Relaxed surfaces of BeSnPAs (I212121)

Miller indices refer to the conventional cell with roughly a = 5.5 Å, b = 5.5 Å, c = 11.0 Å. A slab's termination, or an adsorbate's site, needn't be the most stable one. Unless it was free, the lattice is the bulk crystal's, which may come from another functional.

A (110) slab (12 As, 12 Be, 12 P and 12 Sn atoms), relaxed in r2SCAN+rVV10:
48
Lattice="7.7655 0 0 0 11.0507 0 0 0 25.9282" pbc="T T F"
Sn 1.323 4.487 7.311
As 2.902 10.1 7.822
Be 5.35 4.356 8.289
As 6.891 5.866 8.428
Be 6.696 8.152 8.484
Sn 6.953 1.111 8.611
P 1.134 8.731 8.803
P 4.71 2.556 8.932
Sn 2.867 6.724 8.864
P 4.603 8.732 8.973
Be 2.875 1.277 9.123
P 1.22 2.696 9.191
As 7.029 5.166 10.795
As 3.157 0.077 11.003
Be 1.134 3.861 11.005
Be 4.836 9.656 10.987
As 6.567 0.087 11.102
Sn 4.712 3.923 11.117
Sn 0.979 9.773 11.135
As 2.677 5.537 11.241
P 4.669 8.243 12.621
Sn 6.809 6.932 12.745
P 0.777 2.706 12.818
Be 6.766 1.402 12.938
Be 2.943 6.928 12.99
P 1.166 8.232 13.111
Sn 2.899 1.406 13.183
P 5.04 2.718 13.307
As 7.031 0.011 14.687
Sn 0.964 4.248 14.793
As 3.142 5.612 14.826
Sn 4.997 9.448 14.812
Be 4.873 4.13 14.941
As 6.552 5.603 14.925
Be 0.809 9.387 14.923
As 2.679 10.692 15.134
P 0.723 8.222 16.737
Be 6.833 6.803 16.805
P 5.106 3.207 16.955
P 4.999 8.081 16.996
Sn 6.841 1.199 17.064
P 0.809 3.205 17.125
Sn 2.756 6.636 17.317
Be 3.012 2.627 17.444
As 2.818 0.341 17.501
Be 4.359 9.882 17.64
As 6.806 4.574 18.106
Sn 0.62 10.012 18.617

A (110) slab with CO added as an adsorbate (12 As, 12 Be, 1 C, 1 O, 12 P and 12 Sn atoms), relaxed in r2SCAN+rVV10 with the first 26 atoms held:
50
Lattice="7.7655 0 0 0 11.0507 0 0 0 25.9282" pbc="T T F"
Sn 1.323 4.487 6.061
As 2.902 10.1 6.572
Be 5.35 4.356 7.039
As 6.891 5.866 7.178
Be 6.696 8.152 7.234
Sn 6.953 1.111 7.361
Sn 2.867 6.724 7.614
P 1.134 8.731 7.553
P 4.71 2.556 7.682
P 4.603 8.732 7.723
Be 2.875 1.277 7.873
P 1.22 2.696 7.941
As 7.029 5.166 9.545
Be 4.836 9.656 9.737
As 3.157 0.077 9.753
Be 1.134 3.861 9.755
As 6.567 0.087 9.852
Sn 4.712 3.923 9.867
Sn 0.979 9.773 9.885
As 2.677 5.537 9.991
P 4.669 8.243 11.371
Sn 6.809 6.932 11.495
P 0.777 2.706 11.568
Be 6.766 1.402 11.688
Be 2.943 6.928 11.74
Sn 2.899 1.406 11.933
P 1.166 8.233 11.86
P 5.04 2.721 12.057
As 7.015 11.046 13.432
Sn 0.945 4.23 13.572
As 3.132 5.61 13.581
Sn 4.982 9.437 13.562
Be 4.862 4.147 13.678
As 6.547 5.618 13.691
Be 0.827 9.394 13.676
As 2.695 10.687 13.866
P 0.774 8.193 15.479
Be 6.809 6.861 15.554
P 5.04 3.242 15.696
Sn 6.68 1.185 15.774
P 5.029 8.194 15.767
P 0.735 3.148 15.907
Sn 2.853 6.664 16.074
As 2.954 0.318 16.189
Be 2.953 2.601 16.181
Be 4.777 10.083 16.686
As 6.759 4.562 16.862
Sn 0.774 9.983 17.3
C 5.162 10.39 18.331
O 5.339 10.624 19.427

A (110) slab with CO added as an adsorbate (12 As, 12 Be, 1 C, 1 O, 12 P and 12 Sn atoms), relaxed in r2SCAN+rVV10 with the first 26 atoms held:
50
Lattice="7.7655 0 0 0 11.0507 0 0 0 25.9282" pbc="T T F"
Sn 1.323 4.487 6.061
As 2.902 10.1 6.572
Be 5.35 4.356 7.039
As 6.891 5.866 7.178
Be 6.696 8.152 7.234
Sn 6.953 1.111 7.361
Sn 2.867 6.724 7.614
P 1.134 8.731 7.553
P 4.71 2.556 7.682
P 4.603 8.732 7.723
Be 2.875 1.277 7.873
P 1.22 2.696 7.941
As 7.029 5.166 9.545
Be 4.836 9.656 9.737
As 3.157 0.077 9.753
Be 1.134 3.861 9.755
As 6.567 0.087 9.852
Sn 4.712 3.923 9.867
Sn 0.979 9.773 9.885
As 2.677 5.537 9.991
P 4.669 8.243 11.371
Sn 6.809 6.932 11.495
P 0.777 2.706 11.568
Be 6.766 1.402 11.688
Be 2.943 6.928 11.74
Sn 2.899 1.406 11.933
P 1.168 8.23 11.852
P 5.041 2.72 12.043
As 7.024 0.022 13.415
Sn 0.993 4.253 13.517
As 3.155 5.631 13.589
Be 0.818 9.435 13.622
Sn 5.004 9.43 13.585
Be 4.87 4.138 13.67
As 6.577 5.586 13.691
As 2.692 10.691 13.907
P 0.726 8.299 15.411
Be 6.951 6.84 15.518
P 4.906 2.986 15.582
Sn 6.83 1.192 15.79
P 0.847 3.153 15.802
P 5.04 8.031 15.752
Be 2.891 2.391 16.099
Sn 2.706 6.667 16.086
As 2.727 0.183 16.336
Be 4.284 9.756 16.44
C 5.542 4.281 16.811
As 7.452 4.84 17.014
Sn 0.482 9.967 17.358
O 4.759 4.902 17.495

A (110) slab with CO added as an adsorbate (12 As, 12 Be, 1 C, 1 O, 12 P and 12 Sn atoms), relaxed in r2SCAN+rVV10 with the first 26 atoms held:
50
Lattice="7.7655 0 0 0 11.0507 0 0 0 25.9282" pbc="T T F"
Sn 1.323 4.487 6.061
As 2.902 10.1 6.572
Be 5.35 4.356 7.039
As 6.891 5.866 7.178
Be 6.696 8.152 7.234
Sn 6.953 1.111 7.361
Sn 2.867 6.724 7.614
P 1.134 8.731 7.553
P 4.71 2.556 7.682
P 4.603 8.732 7.723
Be 2.875 1.277 7.873
P 1.22 2.696 7.941
As 7.029 5.166 9.545
Be 4.836 9.656 9.737
As 3.157 0.077 9.753
Be 1.134 3.861 9.755
As 6.567 0.087 9.852
Sn 4.712 3.923 9.867
Sn 0.979 9.773 9.885
As 2.677 5.537 9.991
P 4.669 8.243 11.371
Sn 6.809 6.932 11.495
P 0.777 2.706 11.568
Be 6.766 1.402 11.688
Be 2.943 6.928 11.74
Sn 2.899 1.406 11.933
P 1.176 8.226 11.844
P 5.039 2.718 12.025
As 7.05 0.009 13.391
Sn 0.939 4.261 13.518
Be 4.823 4.121 13.647
As 3.125 5.621 13.606
Sn 5.038 9.431 13.576
Be 0.87 9.452 13.6
As 6.523 5.612 13.704
As 2.722 10.705 13.912
P 0.853 8.321 15.382
P 4.749 2.874 15.482
Be 7.179 6.805 15.602
Sn 6.659 1.072 15.782
P 0.644 3.054 15.796
P 5.157 8.12 15.759
Be 2.759 2.346 16.066
Sn 2.855 6.713 16.109
As 2.648 0.168 16.363
Be 4.3 9.827 16.393
C 7.37 4.463 16.473
O 0.122 5.653 16.524
As 5.56 4.394 17.004
Sn 0.433 9.912 17.346

A (110) slab (12 As, 12 Be, 12 P and 12 Sn atoms), relaxed in r2SCAN+rVV10 with the first 26 atoms held:
48
Lattice="7.7655 0 0 0 11.0507 0 0 0 25.9282" pbc="T T F"
Sn 1.323 4.487 6.061
As 2.902 10.1 6.572
Be 5.35 4.356 7.039
As 6.891 5.866 7.178
Be 6.696 8.152 7.234
Sn 6.953 1.111 7.361
Sn 2.867 6.724 7.614
P 1.134 8.731 7.553
P 4.71 2.556 7.682
P 4.603 8.732 7.723
Be 2.875 1.277 7.873
P 1.22 2.696 7.941
As 7.029 5.166 9.545
Be 4.836 9.656 9.737
As 3.157 0.077 9.753
Be 1.134 3.861 9.755
As 6.567 0.087 9.852
Sn 4.712 3.923 9.867
Sn 0.979 9.773 9.885
As 2.677 5.537 9.991
P 4.669 8.243 11.371
Sn 6.809 6.932 11.495
P 0.777 2.706 11.568
Be 6.766 1.402 11.688
Be 2.943 6.928 11.74
Sn 2.899 1.406 11.933
P 1.166 8.237 11.864
P 5.038 2.72 12.056
As 7.03 0.013 13.436
Sn 0.947 4.23 13.567
As 3.13 5.61 13.582
Sn 4.999 9.445 13.55
Be 4.861 4.142 13.681
As 6.548 5.61 13.681
Be 0.824 9.397 13.682
As 2.698 10.699 13.886
Be 6.824 6.839 15.544
P 0.761 8.206 15.488
P 5.053 3.231 15.695
Sn 6.705 1.174 15.808
P 5.029 8.15 15.764
P 0.743 3.156 15.898
Sn 2.822 6.659 16.074
As 2.912 0.332 16.237
Be 2.966 2.61 16.188
Be 4.696 10.083 16.382
As 6.764 4.567 16.855
Sn 0.701 9.982 17.34

A (110) slab (12 As, 12 Be, 12 P and 12 Sn atoms), relaxed in HSE06+D4 with the first 26 atoms held:
48
Lattice="7.7655 0 0 0 11.0507 0 0 0 25.9282" pbc="T T F"
Sn 1.323 4.487 6.061
As 2.902 10.1 6.572
Be 5.35 4.356 7.039
As 6.891 5.866 7.178
Be 6.696 8.152 7.234
Sn 6.953 1.111 7.361
Sn 2.867 6.724 7.614
P 1.134 8.731 7.553
P 4.71 2.556 7.682
P 4.603 8.732 7.723
Be 2.875 1.277 7.873
P 1.22 2.696 7.941
As 7.029 5.166 9.545
Be 4.836 9.656 9.737
As 3.157 0.077 9.753
Be 1.134 3.861 9.755
As 6.567 0.087 9.852
Sn 4.712 3.923 9.867
Sn 0.979 9.773 9.885
As 2.677 5.537 9.991
P 4.669 8.243 11.371
Sn 6.809 6.932 11.495
P 0.777 2.706 11.568
Be 6.766 1.402 11.688
Be 2.943 6.928 11.74
Sn 2.899 1.406 11.933
P 1.164 8.22 11.836
P 5.035 2.71 12.041
As 7.036 11.048 13.39
Sn 0.966 4.252 13.508
As 3.139 5.602 13.54
Sn 5.014 9.442 13.529
Be 4.872 4.137 13.644
As 6.558 5.59 13.645
Be 0.824 9.391 13.621
As 2.702 10.667 13.838
P 0.732 8.206 15.406
Be 6.833 6.812 15.494
P 5.114 3.215 15.634
Sn 6.824 1.214 15.733
P 5.006 8.083 15.698
P 0.811 3.19 15.807
Sn 2.767 6.64 16.008
Be 3.022 2.622 16.108
As 2.826 0.341 16.172
Be 4.392 9.903 16.317
As 6.815 4.567 16.793
Sn 0.617 9.988 17.278

A (110) slab with CO added as an adsorbate (12 As, 12 Be, 1 C, 1 O, 12 P and 12 Sn atoms), relaxed in HSE06+D4 with the first 26 atoms held:
50
Lattice="7.7655 0 0 0 11.0507 0 0 0 25.9282" pbc="T T F"
Sn 1.323 4.487 6.061
As 2.902 10.1 6.572
Be 5.35 4.356 7.039
As 6.891 5.866 7.178
Be 6.696 8.152 7.234
Sn 6.953 1.111 7.361
Sn 2.867 6.724 7.614
P 1.134 8.731 7.553
P 4.71 2.556 7.682
P 4.603 8.732 7.723
Be 2.875 1.277 7.873
P 1.22 2.696 7.941
As 7.029 5.166 9.545
Be 4.836 9.656 9.737
As 3.157 0.077 9.753
Be 1.134 3.861 9.755
As 6.567 0.087 9.852
Sn 4.712 3.923 9.867
Sn 0.979 9.773 9.885
As 2.677 5.537 9.991
P 4.669 8.243 11.371
Sn 6.809 6.932 11.495
P 0.777 2.706 11.568
Be 6.766 1.402 11.688
Be 2.943 6.928 11.74
Sn 2.899 1.406 11.933
P 1.162 8.224 11.835
P 5.035 2.712 12.04
As 7.021 11.032 13.379
Sn 0.943 4.226 13.545
As 3.126 5.596 13.541
Sn 5 9.431 13.528
Be 4.856 4.157 13.625
Be 0.846 9.398 13.625
As 6.552 5.602 13.659
As 2.718 10.664 13.823
P 0.799 8.161 15.391
Be 6.819 6.865 15.489
P 5.017 3.254 15.615
Sn 6.616 1.204 15.67
P 5.062 8.204 15.718
P 0.708 3.112 15.843
Sn 2.892 6.661 16.017
As 2.985 0.304 16.126
Be 2.936 2.578 16.113
Be 4.871 10.132 16.591
As 6.742 4.543 16.794
Sn 0.808 9.916 17.216
C 5.209 10.471 18.248
O 5.356 10.735 19.334
